Relaxed structures from a DFT study of interstitial F at the Σ5 (310)[001] symmetric tilt grain boundary in CsCl-type RuAl

They can include metastable forms and reference structures, such as a clean host or a free molecule. Learned potentials proposed many of the starting structures, and made any amorphous part.

A bicrystal and its third vector (Al78FRu78), relaxed in r2SCAN:
157
Lattice="8.9491 0 -0.0001 0 9.4332 0.0136 -0.0002 0.036 25.1945" pbc="T T T"
Ru 1.493 8.679 0.612
Ru 4.476 8.679 0.613
Ru 7.459 8.679 0.612
Al 0.002 4.092 0.859
Al 2.984 4.092 0.86
Al 5.967 4.092 0.859
Ru 1.493 5.919 1.696
Ru 4.476 5.919 1.696
Ru 7.459 5.918 1.695
Al 0.003 0.979 1.96
Al 2.984 0.978 1.961
Al 5.966 0.979 1.96
Ru 1.493 2.958 2.54
Ru 4.475 2.958 2.54
Ru 7.459 2.958 2.537
Al 0.001 7.748 2.632
Al 2.984 7.748 2.633
Al 5.967 7.748 2.632
Al 0.002 4.801 3.626
Al 2.984 4.801 3.628
Al 5.967 4.801 3.626
Ru 1.493 0.101 3.686
Ru 4.476 0.101 3.686
Ru 7.459 0.103 3.683
Al 0.002 2.031 4.537
Al 2.984 2.03 4.539
Al 5.967 2.031 4.537
Ru 1.493 6.711 4.486
Ru 4.476 6.711 4.486
Ru 7.459 6.71 4.485
Ru 1.492 3.869 5.497
Ru 4.476 3.869 5.497
Ru 7.459 3.868 5.494
Al 2.984 8.548 5.549
Al 5.974 8.55 5.544
Al 8.944 8.55 5.544
Ru 1.491 1.042 6.427
Ru 4.478 1.041 6.427
Ru 7.459 1.043 6.427
Al 2.984 5.795 6.377
Al 5.971 5.792 6.374
Al 8.946 5.792 6.374
Al 2.984 2.884 7.402
Al 5.973 2.881 7.402
Al 8.945 2.881 7.402
Ru 1.478 7.627 7.398
Ru 4.49 7.627 7.398
Ru 7.459 7.626 7.42
Ru 1.484 4.813 8.247
Ru 4.484 4.813 8.247
Ru 7.459 4.817 8.246
Al 2.984 0.134 8.293
Al 5.981 0.138 8.304
Al 8.937 0.138 8.304
Al 2.984 6.598 9.218
Al 5.98 6.601 9.311
Al 8.938 6.6 9.311
Ru 1.488 1.987 9.367
Ru 4.48 1.986 9.367
Ru 7.459 1.982 9.395
Al 2.984 3.94 10.027
Al 5.98 3.933 10.031
Al 8.937 3.933 10.031
Ru 1.481 8.507 10.141
Ru 4.487 8.507 10.141
Ru 7.459 8.518 10.197
Al 0.02 0.839 11.102
Al 5.949 0.839 11.102
Al 2.984 0.867 11.061
Ru 1.471 5.564 11.383
Ru 4.497 5.564 11.383
Ru 7.459 5.613 11.378
Al 2.984 7.445 11.688
Al 5.972 7.644 11.93
Al 8.946 7.644 11.93
Ru 2.984 3.015 12.307
Ru 5.991 2.998 12.31
Ru 8.925 2.998 12.31
F 2.986 8.496 13.081
Ru 7.458 0.883 13.248
Ru 1.427 1.056 13.282
Ru 4.541 1.056 13.281
Al 2.984 5.465 13.522
Al 5.972 5.489 13.497
Al 8.945 5.489 13.496
Ru 1.478 3.642 14.309
Ru 4.49 3.642 14.309
Ru 7.458 3.63 14.308
Al 0.002 8.51 14.558
Al 5.966 8.51 14.558
Al 2.983 8.35 14.803
Al 2.984 1.786 15.283
Al 5.987 1.793 15.295
Al 8.93 1.794 15.295
Ru 1.46 6.497 15.31
Ru 4.508 6.497 15.31
Ru 7.458 6.542 15.265
Al 2.984 4.673 16.301
Al 5.987 4.67 16.303
Al 8.93 4.67 16.303
Ru 1.478 9.416 16.322
Ru 4.489 9.415 16.321
Ru 7.459 9.397 16.314
Ru 1.492 2.787 17.151
Ru 4.476 2.787 17.151
Ru 7.458 2.783 17.162
Al 5.974 7.491 17.226
Al 8.943 7.491 17.226
Al 2.984 7.474 17.279
Al 2.984 0.94 18.203
Al 5.971 0.94 18.205
Al 8.946 0.94 18.205
Ru 1.486 5.617 18.189
Ru 4.481 5.617 18.189
Ru 7.458 5.625 18.184
Al 2.984 3.695 19.048
Al 0 3.695 19.051
Al 5.967 3.695 19.051
Ru 1.487 8.465 19.111
Ru 4.481 8.465 19.111
Ru 7.458 8.462 19.107
Ru 1.492 1.867 20.078
Ru 4.475 1.867 20.078
Ru 7.458 1.868 20.079
Al 0 6.613 20.076
Al 2.984 6.614 20.076
Al 5.968 6.614 20.076
Ru 1.493 4.672 20.922
Ru 4.475 4.672 20.922
Ru 7.458 4.673 20.923
Al -0.001 9.381 20.981
Al 2.984 9.38 20.979
Al 5.969 9.381 20.981
Al 0.001 2.886 21.97
Al 2.984 2.885 21.969
Al 5.966 2.886 21.97
Ru 1.492 7.51 22.039
Ru 4.475 7.51 22.039
Ru 7.458 7.51 22.04
Al 0.001 5.547 22.696
Al 2.984 5.547 22.695
Al 5.966 5.547 22.696
Ru 1.493 1.017 22.858
Ru 4.475 1.017 22.858
Ru 7.458 1.017 22.859
Al 0.001 8.698 23.69
Al 2.984 8.698 23.689
Al 5.967 8.698 23.69
Ru 1.493 3.878 24.027
Ru 4.475 3.878 24.027
Ru 7.458 3.879 24.027
Al 0.001 1.848 24.632
Al 2.984 1.847 24.632
Al 5.967 1.848 24.632
Ru 0.003 6.607 24.892
Ru 2.984 6.606 24.892
Ru 5.965 6.607 24.892
